Relaxed structures from a DFT study of these cases:
- a 2-atom Ni cluster on W(110)
- a single Ni adatom on W(110)
- a 3-atom Ni cluster on W(110)
- a 4-atom Ni cluster on W(110)
- a 5-atom Ni cluster on W(110)
- a 6-atom Ni cluster on W(110)

They can include metastable forms and reference structures, such as a clean host or a free molecule. Learned potentials proposed many of the starting structures, and made any amorphous part.

A slab (Ni4W96), relaxed in RPBE with the first 48 atoms held:
100
Lattice="11.0765 -7.8323 0 7.3843 10.443 0 0 0 25.4863" pbc="T T F"
W 7.384 -5.222 2.023
W 10.153 -5.222 2.023
W 3.692 -2.61 2.023
W 6.462 -2.61 2.023
W 9.231 -2.61 2.023
W 12 -2.61 2.023
W 0 0 2.023
W 2.769 0 2.023
W 5.538 0 2.023
W 8.307 0 2.023
W 11.076 0 2.023
W 13.846 0 2.023
W 1.846 2.61 2.023
W 4.615 2.61 2.023
W 7.384 2.61 2.023
W 10.153 2.61 2.023
W 12.923 2.61 2.023
W 15.692 2.61 2.023
W 3.693 5.222 2.023
W 6.462 5.222 2.023
W 9.231 5.222 2.023
W 12 5.222 2.023
W 5.538 7.832 2.023
W 8.307 7.832 2.023
W 9.231 -6.527 4.284
W 5.538 -3.916 4.284
W 8.307 -3.916 4.284
W 11.076 -3.916 4.284
W 1.846 -1.306 4.284
W 4.615 -1.306 4.284
W 7.384 -1.306 4.284
W 10.153 -1.306 4.284
W 12.923 -1.306 4.284
W 0.923 1.306 4.284
W 3.692 1.306 4.284
W 6.462 1.306 4.284
W 9.231 1.306 4.284
W 12 1.306 4.284
W 14.769 1.306 4.284
W 2.769 3.916 4.284
W 5.538 3.916 4.284
W 8.307 3.916 4.284
W 11.076 3.916 4.284
W 13.846 3.916 4.284
W 4.615 6.527 4.284
W 7.384 6.527 4.284
W 10.153 6.527 4.284
W 6.462 9.138 4.284
W 10.133 -5.234 6.542
W 5.559 0.012 6.542
W 8.328 0.011 6.535
W 11.097 0.011 6.532
W 13.862 0.008 6.531
W 7.381 2.616 6.55
W 10.151 2.611 6.544
W 12.925 2.61 6.544
W 15.695 2.606 6.55
W 6.45 5.221 6.549
W 9.214 5.214 6.531
W 11.98 5.21 6.532
W 14.748 5.21 6.535
W 5.55 7.833 6.549
W 12.91 -5.22 6.568
W 3.703 -2.611 6.571
W 6.466 -2.608 6.574
W 9.225 -2.614 6.574
W 11.989 -2.611 6.571
W 14.756 -2.611 6.559
W 0.01 -0.006 6.56
W 2.782 -0.001 6.568
W 4.605 2.617 6.56
W 8.319 7.833 6.559
W 0.917 1.294 8.738
W 3.698 1.316 8.738
W 6.475 1.319 8.723
W 9.246 1.321 8.716
W 12.02 1.309 8.717
W 14.784 1.3 8.726
W 5.517 3.921 8.735
W 8.292 3.922 8.726
W 11.056 3.913 8.717
W 13.83 3.9 8.716
W 16.601 3.903 8.723
W 4.624 6.535 8.735
W 7.375 6.519 8.735
W 6.483 9.133 8.735
W 8.225 -3.983 8.792
W 11.007 -3.971 8.798
W 13.804 -3.895 8.776
W 1.888 -1.326 8.776
W 4.685 -1.251 8.798
W 12.977 -1.264 8.762
W 7.466 -1.238 8.792
W 10.222 -1.236 8.79
W 10.099 6.485 8.762
W 12.855 6.458 8.79
Ni 3.962 -2.758 10.553
Ni 6.552 -2.656 10.57
Ni 9.139 -2.564 10.569
Ni 11.729 -2.463 10.553

A slab (Ni4W96, net moment 0.3 μB), relaxed in RPBE with the first 48 atoms held:
100
Lattice="11.0765 -7.8323 0 7.3843 10.443 0 0 0 25.4863" pbc="T T F"
W 7.384 -5.222 2.023
W 10.153 -5.222 2.023
W 3.692 -2.61 2.023
W 6.462 -2.61 2.023
W 9.231 -2.61 2.023
W 12 -2.61 2.023
W 0 0 2.023
W 2.769 0 2.023
W 5.538 0 2.023
W 8.307 0 2.023
W 11.076 0 2.023
W 13.846 0 2.023
W 1.846 2.61 2.023
W 4.615 2.61 2.023
W 7.384 2.61 2.023
W 10.153 2.61 2.023
W 12.923 2.61 2.023
W 15.692 2.61 2.023
W 3.693 5.222 2.023
W 6.462 5.222 2.023
W 9.231 5.222 2.023
W 12 5.222 2.023
W 5.538 7.832 2.023
W 8.307 7.832 2.023
W 9.231 -6.527 4.284
W 5.538 -3.916 4.284
W 8.307 -3.916 4.284
W 11.076 -3.916 4.284
W 1.846 -1.306 4.284
W 4.615 -1.306 4.284
W 7.384 -1.306 4.284
W 10.153 -1.306 4.284
W 12.923 -1.306 4.284
W 0.923 1.306 4.284
W 3.692 1.306 4.284
W 6.462 1.306 4.284
W 9.231 1.306 4.284
W 12 1.306 4.284
W 14.769 1.306 4.284
W 2.769 3.916 4.284
W 5.538 3.916 4.284
W 8.307 3.916 4.284
W 11.076 3.916 4.284
W 13.846 3.916 4.284
W 4.615 6.527 4.284
W 7.384 6.527 4.284
W 10.153 6.527 4.284
W 6.462 9.138 4.284
W 6.455 -2.628 6.548
W 8.322 0.012 6.548
W 11.087 0.016 6.535
W 13.852 -0.005 6.549
W 10.161 2.628 6.524
W 12.929 2.606 6.542
W 15.698 2.606 6.549
W 9.22 5.229 6.544
W 11.986 5.209 6.524
W 14.758 5.207 6.535
W 5.542 7.83 6.548
W 10.145 -5.21 6.563
W 12.915 -5.216 6.569
W 3.693 -2.611 6.558
W 9.221 -2.604 6.576
W 11.986 -2.607 6.563
W 0.004 0.009 6.556
W 2.78 -0.001 6.563
W 5.551 -0.009 6.572
W 4.62 2.601 6.563
W 7.385 2.61 6.558
W 3.686 5.215 6.556
W 6.455 5.218 6.55
W 8.308 7.839 6.551
W 11.991 -6.512 8.735
W 13.829 -3.913 8.735
W 1.85 -1.302 8.733
W 12.936 -1.296 8.729
W 3.716 1.288 8.737
W 12.021 1.319 8.717
W 14.788 1.292 8.733
W 9.283 1.388 8.729
W 5.537 3.911 8.733
W 8.303 3.939 8.73
W 11.072 3.919 8.704
W 13.84 3.891 8.717
W 16.61 3.901 8.729
W 4.619 6.518 8.732
W 7.369 6.538 8.731
W 10.13 6.523 8.73
W 12.862 6.45 8.729
W 6.471 9.137 8.733
W 8.252 -3.994 8.785
W 11.011 -3.87 8.791
W 4.626 -1.342 8.781
W 7.383 -1.304 8.829
W 10.208 -1.227 8.785
W 6.499 1.307 8.781
Ni 6.492 -2.731 10.555
Ni 9.053 -2.485 10.578
Ni 8.431 0.011 10.556
Ni 7.614 -1.468 12.155

A slab (Ni5W96), relaxed in r2SCAN+rVV10 with the first 48 atoms held:
101
Lattice="10.9521 -7.7443 0 7.3014 10.3257 0 0 0 25.2" pbc="T T F"
W 7.301 -5.163 2
W 10.039 -5.163 2
W 3.651 -2.581 2
W 6.389 -2.581 2
W 9.127 -2.581 2
W 11.865 -2.581 2
W 0 0 2
W 2.738 0 2
W 5.476 0 2
W 8.214 0 2
W 10.952 0 2
W 13.69 0 2
W 1.825 2.581 2
W 4.563 2.581 2
W 7.301 2.581 2
W 10.039 2.581 2
W 12.778 2.581 2
W 15.516 2.581 2
W 3.651 5.163 2
W 6.389 5.163 2
W 9.127 5.163 2
W 11.865 5.163 2
W 5.476 7.744 2
W 8.214 7.744 2
W 9.127 -6.454 4.236
W 5.476 -3.872 4.236
W 8.214 -3.872 4.236
W 10.952 -3.872 4.236
W 1.825 -1.291 4.236
W 4.563 -1.291 4.236
W 7.301 -1.291 4.236
W 10.039 -1.291 4.236
W 12.778 -1.291 4.236
W 0.913 1.291 4.236
W 3.651 1.291 4.236
W 6.389 1.291 4.236
W 9.127 1.291 4.236
W 11.865 1.291 4.236
W 14.603 1.291 4.236
W 2.738 3.872 4.236
W 5.476 3.872 4.236
W 8.214 3.872 4.236
W 10.952 3.872 4.236
W 13.69 3.872 4.236
W 4.563 6.454 4.236
W 7.301 6.454 4.236
W 10.039 6.454 4.236
W 6.389 9.035 4.236
W 7.315 -5.17 6.482
W 10.046 -5.178 6.485
W 12.778 -5.144 6.463
W 3.654 -2.558 6.46
W 6.392 -2.584 6.473
W 9.126 -2.6 6.463
W 11.859 -2.567 6.485
W 14.59 -2.575 6.482
W 2.742 0.022 6.457
W 5.476 0 6.471
W 8.21 -0.022 6.457
W 10.946 0.013 6.497
W 13.678 0.011 6.491
W 4.56 2.584 6.473
W 7.298 2.558 6.46
W 10.041 2.592 6.498
W 12.785 2.606 6.47
W 15.528 2.57 6.491
W 6.383 5.137 6.466
W 9.127 5.163 6.5
W 11.87 5.189 6.466
W 5.469 7.719 6.47
W 8.213 7.733 6.498
W 7.308 10.313 6.497
W 5.486 -3.852 8.628
W 8.233 -3.895 8.636
W 10.952 -3.872 8.648
W 13.672 -3.85 8.636
W 4.565 -1.271 8.625
W 7.307 -1.311 8.627
W 15.495 -1.304 8.632
W 3.645 1.311 8.627
W 6.388 1.271 8.625
W 14.603 1.291 8.644
W 5.467 3.852 8.628
W 13.71 3.885 8.632
W 11.891 -6.4 8.674
W 10.013 -1.344 8.674
W 12.735 -1.252 8.687
W 1.868 -1.212 8.691
W 9.084 1.212 8.691
W 11.883 1.389 8.699
W 8.179 3.768 8.695
W 16.47 3.834 8.687
W 10.981 3.977 8.697
W 7.272 6.349 8.697
W 10.075 6.558 8.695
W 6.37 8.937 8.699
Ni 10.699 0.255 10.415
Ni 9.923 2.697 10.43
Ni 9.128 5.162 10.417
Ni 8.334 7.627 10.43
Ni 7.556 10.069 10.415

A slab (Ni5W96), relaxed in r2SCAN+rVV10 with the first 48 atoms held:
101
Lattice="10.9521 -7.7443 0 7.3014 10.3257 0 0 0 25.2" pbc="T T F"
W 7.301 -5.163 2
W 10.039 -5.163 2
W 3.651 -2.581 2
W 6.389 -2.581 2
W 9.127 -2.581 2
W 11.865 -2.581 2
W 0 0 2
W 2.738 0 2
W 5.476 0 2
W 8.214 0 2
W 10.952 0 2
W 13.69 0 2
W 1.825 2.581 2
W 4.563 2.581 2
W 7.301 2.581 2
W 10.039 2.581 2
W 12.778 2.581 2
W 15.516 2.581 2
W 3.651 5.163 2
W 6.389 5.163 2
W 9.127 5.163 2
W 11.865 5.163 2
W 5.476 7.744 2
W 8.214 7.744 2
W 9.127 -6.454 4.236
W 5.476 -3.872 4.236
W 8.214 -3.872 4.236
W 10.952 -3.872 4.236
W 1.825 -1.291 4.236
W 4.563 -1.291 4.236
W 7.301 -1.291 4.236
W 10.039 -1.291 4.236
W 12.778 -1.291 4.236
W 0.913 1.291 4.236
W 3.651 1.291 4.236
W 6.389 1.291 4.236
W 9.127 1.291 4.236
W 11.865 1.291 4.236
W 14.603 1.291 4.236
W 2.738 3.872 4.236
W 5.476 3.872 4.236
W 8.214 3.872 4.236
W 10.952 3.872 4.236
W 13.69 3.872 4.236
W 4.563 6.454 4.236
W 7.301 6.454 4.236
W 10.039 6.454 4.236
W 6.389 9.035 4.236
W 10.952 -7.731 6.462
W 10.038 -5.159 6.474
W 12.771 -5.161 6.474
W 3.661 -2.57 6.464
W 6.394 -2.586 6.472
W 9.128 -2.583 6.476
W 11.863 -2.576 6.481
W 2.736 0.007 6.47
W 5.471 -0.014 6.465
W 8.206 -0.01 6.467
W 10.946 0.009 6.494
W 13.691 -0.002 6.503
W 4.556 2.567 6.467
W 7.287 2.563 6.471
W 10.038 2.586 6.497
W 12.772 2.58 6.5
W 15.514 2.571 6.491
W 3.648 5.146 6.471
W 6.386 5.161 6.494
W 9.142 5.187 6.468
W 11.876 5.174 6.47
W 14.607 5.155 6.477
W 5.482 7.736 6.501
W 8.224 7.762 6.466
W 9.131 -6.446 8.644
W 11.85 -6.444 8.636
W 5.494 -3.869 8.633
W 8.219 -3.876 8.643
W 10.951 -3.871 8.644
W 13.675 -3.88 8.629
W 1.829 -1.264 8.622
W 4.572 -1.295 8.629
W 7.302 -1.307 8.634
W 10.031 -1.295 8.639
W 12.773 -1.288 8.645
W 3.636 1.284 8.629
W 8.219 3.89 8.635
W 13.703 3.866 8.642
W 6.354 1.232 8.671
W 9.07 1.234 8.695
W 11.825 1.325 8.701
W 14.619 1.265 8.69
W 17.361 1.342 8.671
W 5.44 3.793 8.697
W 10.991 3.949 8.701
W 4.55 6.368 8.707
W 7.37 6.526 8.707
W 10.075 6.509 8.673
Ni 7.273 2.733 10.44
Ni 9.838 2.723 10.407
Ni 5.692 7.551 10.421
Ni 9.017 5.123 10.461
Ni 6.457 5.15 10.452

A slab (Ni5W96, net moment 0.9 μB), relaxed in r2SCAN+rVV10 with the first 48 atoms held:
101
Lattice="10.9521 -7.7443 0 7.3014 10.3257 0 0 0 25.2" pbc="T T F"
W 7.301 -5.163 2
W 10.039 -5.163 2
W 3.651 -2.581 2
W 6.389 -2.581 2
W 9.127 -2.581 2
W 11.865 -2.581 2
W 0 0 2
W 2.738 0 2
W 5.476 0 2
W 8.214 0 2
W 10.952 0 2
W 13.69 0 2
W 1.825 2.581 2
W 4.563 2.581 2
W 7.301 2.581 2
W 10.039 2.581 2
W 12.778 2.581 2
W 15.516 2.581 2
W 3.651 5.163 2
W 6.389 5.163 2
W 9.127 5.163 2
W 11.865 5.163 2
W 5.476 7.744 2
W 8.214 7.744 2
W 9.127 -6.454 4.236
W 5.476 -3.872 4.236
W 8.214 -3.872 4.236
W 10.952 -3.872 4.236
W 1.825 -1.291 4.236
W 4.563 -1.291 4.236
W 7.301 -1.291 4.236
W 10.039 -1.291 4.236
W 12.778 -1.291 4.236
W 0.913 1.291 4.236
W 3.651 1.291 4.236
W 6.389 1.291 4.236
W 9.127 1.291 4.236
W 11.865 1.291 4.236
W 14.603 1.291 4.236
W 2.738 3.872 4.236
W 5.476 3.872 4.236
W 8.214 3.872 4.236
W 10.952 3.872 4.236
W 13.69 3.872 4.236
W 4.563 6.454 4.236
W 7.301 6.454 4.236
W 10.039 6.454 4.236
W 6.389 9.035 4.236
W 7.312 -5.17 6.471
W 10.047 -5.165 6.476
W 3.64 -2.574 6.471
W 6.378 -2.596 6.452
W 9.12 -2.594 6.467
W 11.858 -2.57 6.498
W 0 0 6.474
W 2.733 0.006 6.477
W 5.467 -0.011 6.467
W 8.203 -0.015 6.476
W 10.947 0.004 6.5
W 13.677 0.003 6.498
W 1.833 2.592 6.485
W 4.577 2.579 6.498
W 7.307 2.578 6.5
W 10.05 2.597 6.476
W 12.787 2.592 6.467
W 15.52 2.576 6.477
W 3.651 5.163 6.505
W 6.396 5.151 6.498
W 9.133 5.175 6.467
W 11.875 5.177 6.452
W 5.469 7.734 6.485
W 8.207 7.747 6.477
W 9.146 -6.467 8.643
W 5.476 -3.872 8.613
W 8.219 -3.899 8.63
W 10.952 -3.881 8.643
W 7.24 -1.377 8.634
W 1.807 -1.277 8.643
W 4.537 -1.295 8.63
W 0.916 1.295 8.639
W 3.642 1.288 8.643
W 14.611 1.294 8.643
W 2.747 3.885 8.648
W 13.717 3.877 8.63
W 11.013 3.959 8.634
W 4.554 6.441 8.648
W 7.301 6.463 8.643
W 10.035 6.48 8.63
W 6.385 9.03 8.639
W 9.984 -1.349 8.704
W 12.711 -1.244 8.709
W 6.352 1.219 8.704
W 9.127 1.291 8.696
W 11.902 1.363 8.704
W 5.542 3.826 8.709
W 8.27 3.931 8.704
Ni 8.162 -0.075 10.406
Ni 10.094 2.655 10.406
Ni 10.684 0.19 10.469
Ni 7.572 2.39 10.47
Ni 9.127 1.29 11.962

A slab (Ni5W96), relaxed in RPBE with the first 48 atoms held:
101
Lattice="11.0765 -7.8323 0 7.3843 10.443 0 0 0 25.4863" pbc="T T F"
W 7.384 -5.222 2.023
W 10.153 -5.222 2.023
W 3.692 -2.61 2.023
W 6.462 -2.61 2.023
W 9.231 -2.61 2.023
W 12 -2.61 2.023
W 0 0 2.023
W 2.769 0 2.023
W 5.538 0 2.023
W 8.307 0 2.023
W 11.076 0 2.023
W 13.846 0 2.023
W 1.846 2.61 2.023
W 4.615 2.61 2.023
W 7.384 2.61 2.023
W 10.153 2.61 2.023
W 12.923 2.61 2.023
W 15.692 2.61 2.023
W 3.693 5.222 2.023
W 6.462 5.222 2.023
W 9.231 5.222 2.023
W 12 5.222 2.023
W 5.538 7.832 2.023
W 8.307 7.832 2.023
W 9.231 -6.527 4.284
W 5.538 -3.916 4.284
W 8.307 -3.916 4.284
W 11.076 -3.916 4.284
W 1.846 -1.306 4.284
W 4.615 -1.306 4.284
W 7.384 -1.306 4.284
W 10.153 -1.306 4.284
W 12.923 -1.306 4.284
W 0.923 1.306 4.284
W 3.692 1.306 4.284
W 6.462 1.306 4.284
W 9.231 1.306 4.284
W 12 1.306 4.284
W 14.769 1.306 4.284
W 2.769 3.916 4.284
W 5.538 3.916 4.284
W 8.307 3.916 4.284
W 11.076 3.916 4.284
W 13.846 3.916 4.284
W 4.615 6.527 4.284
W 7.384 6.527 4.284
W 10.153 6.527 4.284
W 6.462 9.138 4.284
W 12.925 -5.201 6.534
W 3.693 -2.585 6.535
W 6.463 -2.614 6.546
W 9.229 -2.632 6.533
W 2.773 0.024 6.531
W 5.538 0 6.544
W 8.304 -0.024 6.531
W 4.614 2.614 6.546
W 7.383 2.585 6.535
W 12.929 2.636 6.544
W 6.458 5.195 6.541
W 12.003 5.248 6.541
W 5.532 7.807 6.544
W 7.396 -5.228 6.557
W 10.159 -5.237 6.557
W 11.994 -2.595 6.557
W 14.757 -2.604 6.557
W 11.07 0.013 6.57
W 13.833 0.011 6.566
W 10.155 2.621 6.574
W 15.704 2.6 6.566
W 9.23 5.221 6.576
W 8.306 7.822 6.574
W 7.391 10.43 6.57
W 5.546 -3.894 8.721
W 8.323 -3.937 8.725
W 11.076 -3.916 8.737
W 13.83 -3.895 8.725
W 4.615 -1.283 8.717
W 7.388 -1.327 8.719
W 15.674 -1.32 8.726
W 3.688 1.327 8.719
W 6.461 1.283 8.717
W 14.769 1.305 8.738
W 5.53 3.894 8.721
W 13.863 3.931 8.726
W 12.026 -6.468 8.764
W 10.127 -1.365 8.764
W 12.885 -1.271 8.777
W 1.887 -1.221 8.793
W 9.189 1.22 8.792
W 12.02 1.4 8.795
W 8.273 3.808 8.795
W 16.652 3.882 8.777
W 11.108 4.022 8.796
W 7.353 6.421 8.796
W 10.188 6.635 8.795
W 6.441 9.043 8.794
Ni 10.838 0.228 10.557
Ni 10.041 2.72 10.575
Ni 9.231 5.221 10.562
Ni 8.422 7.722 10.575
Ni 7.624 10.214 10.557

A slab (Ni5W96), relaxed in RPBE with the first 48 atoms held:
101
Lattice="11.0765 -7.8323 0 7.3843 10.443 0 0 0 25.4863" pbc="T T F"
W 7.384 -5.222 2.023
W 10.153 -5.222 2.023
W 3.692 -2.61 2.023
W 6.462 -2.61 2.023
W 9.231 -2.61 2.023
W 12 -2.61 2.023
W 0 0 2.023
W 2.769 0 2.023
W 5.538 0 2.023
W 8.307 0 2.023
W 11.076 0 2.023
W 13.846 0 2.023
W 1.846 2.61 2.023
W 4.615 2.61 2.023
W 7.384 2.61 2.023
W 10.153 2.61 2.023
W 12.923 2.61 2.023
W 15.692 2.61 2.023
W 3.693 5.222 2.023
W 6.462 5.222 2.023
W 9.231 5.222 2.023
W 12 5.222 2.023
W 5.538 7.832 2.023
W 8.307 7.832 2.023
W 9.231 -6.527 4.284
W 5.538 -3.916 4.284
W 8.307 -3.916 4.284
W 11.076 -3.916 4.284
W 1.846 -1.306 4.284
W 4.615 -1.306 4.284
W 7.384 -1.306 4.284
W 10.153 -1.306 4.284
W 12.923 -1.306 4.284
W 0.923 1.306 4.284
W 3.692 1.306 4.284
W 6.462 1.306 4.284
W 9.231 1.306 4.284
W 12 1.306 4.284
W 14.769 1.306 4.284
W 2.769 3.916 4.284
W 5.538 3.916 4.284
W 8.307 3.916 4.284
W 11.076 3.916 4.284
W 13.846 3.916 4.284
W 4.615 6.527 4.284
W 7.384 6.527 4.284
W 10.153 6.527 4.284
W 6.462 9.138 4.284
W 7.395 -5.229 6.541
W 10.161 -5.224 6.548
W 3.681 -2.603 6.541
W 6.45 -2.627 6.52
W 9.222 -2.623 6.537
W 0 0 6.547
W 2.764 0.006 6.548
W 5.529 -0.012 6.537
W 12.932 2.623 6.537
W 15.696 2.604 6.548
W 9.238 5.234 6.537
W 12.011 5.238 6.52
W 8.3 7.835 6.548
W 11.992 -2.598 6.571
W 8.296 -0.016 6.55
W 11.069 0.005 6.577
W 13.831 0.003 6.571
W 1.854 2.622 6.557
W 4.63 2.607 6.572
W 7.392 2.606 6.578
W 10.165 2.627 6.55
W 3.692 5.222 6.577
W 6.469 5.208 6.571
W 5.53 7.821 6.557
W 9.249 -6.54 8.734
W 5.538 -3.916 8.7
W 8.31 -3.943 8.718
W 11.074 -3.926 8.733
W 7.321 -1.394 8.722
W 1.828 -1.292 8.734
W 4.588 -1.312 8.718
W 0.926 1.31 8.73
W 3.684 1.3 8.733
W 14.777 1.311 8.733
W 2.778 3.928 8.738
W 13.872 3.922 8.718
W 11.139 4.005 8.722
W 4.607 6.515 8.738
W 7.387 6.537 8.733
W 10.15 6.554 8.718
W 6.458 9.133 8.73
W 10.094 -1.365 8.799
W 12.855 -1.257 8.802
W 6.424 1.229 8.799
W 9.23 1.305 8.804
W 12.036 1.382 8.799
W 5.606 3.868 8.802
W 8.367 3.976 8.798
Ni 8.246 -0.088 10.552
Ni 10.816 0.184 10.611
Ni 7.645 2.426 10.611
Ni 10.216 2.698 10.552
Ni 9.23 1.305 12.161

A slab (Ni6W96), relaxed in r2SCAN+rVV10 with the first 48 atoms held:
102
Lattice="10.9521 -7.7443 0 7.3014 10.3257 0 0 0 25.2" pbc="T T F"
W 7.301 -5.163 2
W 10.039 -5.163 2
W 3.651 -2.581 2
W 6.389 -2.581 2
W 9.127 -2.581 2
W 11.865 -2.581 2
W 0 0 2
W 2.738 0 2
W 5.476 0 2
W 8.214 0 2
W 10.952 0 2
W 13.69 0 2
W 1.825 2.581 2
W 4.563 2.581 2
W 7.301 2.581 2
W 10.039 2.581 2
W 12.778 2.581 2
W 15.516 2.581 2
W 3.651 5.163 2
W 6.389 5.163 2
W 9.127 5.163 2
W 11.865 5.163 2
W 5.476 7.744 2
W 8.214 7.744 2
W 9.127 -6.454 4.236
W 5.476 -3.872 4.236
W 8.214 -3.872 4.236
W 10.952 -3.872 4.236
W 1.825 -1.291 4.236
W 4.563 -1.291 4.236
W 7.301 -1.291 4.236
W 10.039 -1.291 4.236
W 12.778 -1.291 4.236
W 0.913 1.291 4.236
W 3.651 1.291 4.236
W 6.389 1.291 4.236
W 9.127 1.291 4.236
W 11.865 1.291 4.236
W 14.603 1.291 4.236
W 2.738 3.872 4.236
W 5.476 3.872 4.236
W 8.214 3.872 4.236
W 10.952 3.872 4.236
W 13.69 3.872 4.236
W 4.563 6.454 4.236
W 7.301 6.454 4.236
W 10.039 6.454 4.236
W 6.389 9.035 4.236
W 10.948 -7.737 6.481
W 10.035 -5.151 6.494
W 6.376 -2.601 6.472
W 9.127 -2.575 6.497
W 11.862 -2.582 6.504
W 2.731 -0.015 6.473
W 5.459 -0.021 6.463
W 8.232 0.02 6.462
W 10.96 0.015 6.472
W 13.695 -0.007 6.481
W 16.427 0.002 6.476
W 1.829 2.581 6.504
W 4.564 2.575 6.497
W 7.314 2.602 6.471
W 10.047 2.596 6.47
W 12.782 2.576 6.473
W 15.516 2.58 6.476
W 3.656 5.151 6.494
W 6.394 5.174 6.468
W 9.129 5.174 6.464
W 11.862 5.152 6.463
W 14.597 5.151 6.468
W 8.21 7.749 6.473
W 10.945 7.73 6.471
W 11.85 -6.448 8.643
W 7.306 -1.281 8.635
W 12.792 -1.296 8.644
W 6.384 1.285 8.63
W 11.88 1.295 8.633
W 14.608 1.289 8.646
W 17.334 1.294 8.646
W 10.965 3.875 8.625
W 13.697 3.856 8.635
W 16.419 3.869 8.643
W 10.027 6.45 8.625
W 4.572 6.458 8.642
W 7.294 6.47 8.635
W 9.113 9.03 8.633
W 8.162 -3.932 8.695
W 10.911 -3.838 8.7
W 4.536 -1.361 8.707
W 10.073 -1.197 8.705
W 3.618 1.196 8.706
W 9.157 1.36 8.703
W 2.779 3.838 8.7
W 5.526 3.933 8.696
W 8.244 3.926 8.673
W 12.745 6.398 8.671
Ni 6.362 -2.434 10.443
Ni 8.93 -2.428 10.405
Ni 4.782 2.41 10.403
Ni 7.352 2.402 10.446
Ni 5.598 0.023 10.488
Ni 8.14 -0.044 10.491

A slab (Ni6W96), relaxed in r2SCAN+rVV10 with the first 48 atoms held:
102
Lattice="10.9521 -7.7443 0 7.3014 10.3257 0 0 0 25.2" pbc="T T F"
W 7.301 -5.163 2
W 10.039 -5.163 2
W 3.651 -2.581 2
W 6.389 -2.581 2
W 9.127 -2.581 2
W 11.865 -2.581 2
W 0 0 2
W 2.738 0 2
W 5.476 0 2
W 8.214 0 2
W 10.952 0 2
W 13.69 0 2
W 1.825 2.581 2
W 4.563 2.581 2
W 7.301 2.581 2
W 10.039 2.581 2
W 12.778 2.581 2
W 15.516 2.581 2
W 3.651 5.163 2
W 6.389 5.163 2
W 9.127 5.163 2
W 11.865 5.163 2
W 5.476 7.744 2
W 8.214 7.744 2
W 9.127 -6.454 4.236
W 5.476 -3.872 4.236
W 8.214 -3.872 4.236
W 10.952 -3.872 4.236
W 1.825 -1.291 4.236
W 4.563 -1.291 4.236
W 7.301 -1.291 4.236
W 10.039 -1.291 4.236
W 12.778 -1.291 4.236
W 0.913 1.291 4.236
W 3.651 1.291 4.236
W 6.389 1.291 4.236
W 9.127 1.291 4.236
W 11.865 1.291 4.236
W 14.603 1.291 4.236
W 2.738 3.872 4.236
W 5.476 3.872 4.236
W 8.214 3.872 4.236
W 10.952 3.872 4.236
W 13.69 3.872 4.236
W 4.563 6.454 4.236
W 7.301 6.454 4.236
W 10.039 6.454 4.236
W 6.389 9.035 4.236
W 10.95 -7.721 6.472
W 12.762 -5.154 6.487
W 10.031 -5.146 6.495
W 3.649 -2.58 6.473
W 6.386 -2.605 6.458
W 9.125 -2.568 6.498
W 11.865 -2.556 6.467
W 2.729 0.009 6.479
W 5.473 -0.028 6.465
W 8.214 0.005 6.5
W 10.958 0.028 6.469
W 13.706 -0.009 6.487
W 4.558 2.553 6.469
W 7.302 2.576 6.5
W 10.042 2.609 6.465
W 12.787 2.573 6.479
W 15.518 2.558 6.472
W 3.651 5.137 6.467
W 6.391 5.15 6.498
W 14.599 5.137 6.46
W 9.13 5.186 6.458
W 11.866 5.162 6.472
W 5.484 7.728 6.495
W 8.218 7.77 6.46
W 13.681 -3.877 8.63
W 1.814 -1.259 8.627
W 4.563 -1.314 8.63
W 12.787 -1.286 8.63
W 3.633 1.274 8.631
W 11.882 1.308 8.631
W 13.702 3.841 8.627
W 10.953 3.896 8.63
W 12.777 6.431 8.628
W 10.04 6.476 8.628
W 11.819 -6.416 8.679
W 8.164 -3.945 8.694
W 10.967 -3.772 8.699
W 7.265 -1.392 8.697
W 10.058 -1.175 8.698
W 6.359 1.175 8.701
W 14.648 1.253 8.678
W 17.36 1.331 8.678
W 9.157 1.406 8.701
W 5.458 3.757 8.698
W 16.409 3.831 8.678
W 8.251 3.973 8.697
W 4.549 6.353 8.699
W 7.352 6.526 8.694
Ni 9.773 -4.883 10.42
Ni 8.989 -2.443 10.434
Ni 8.175 0.038 10.418
Ni 7.342 2.542 10.418
Ni 6.528 5.023 10.434
Ni 5.743 7.463 10.42
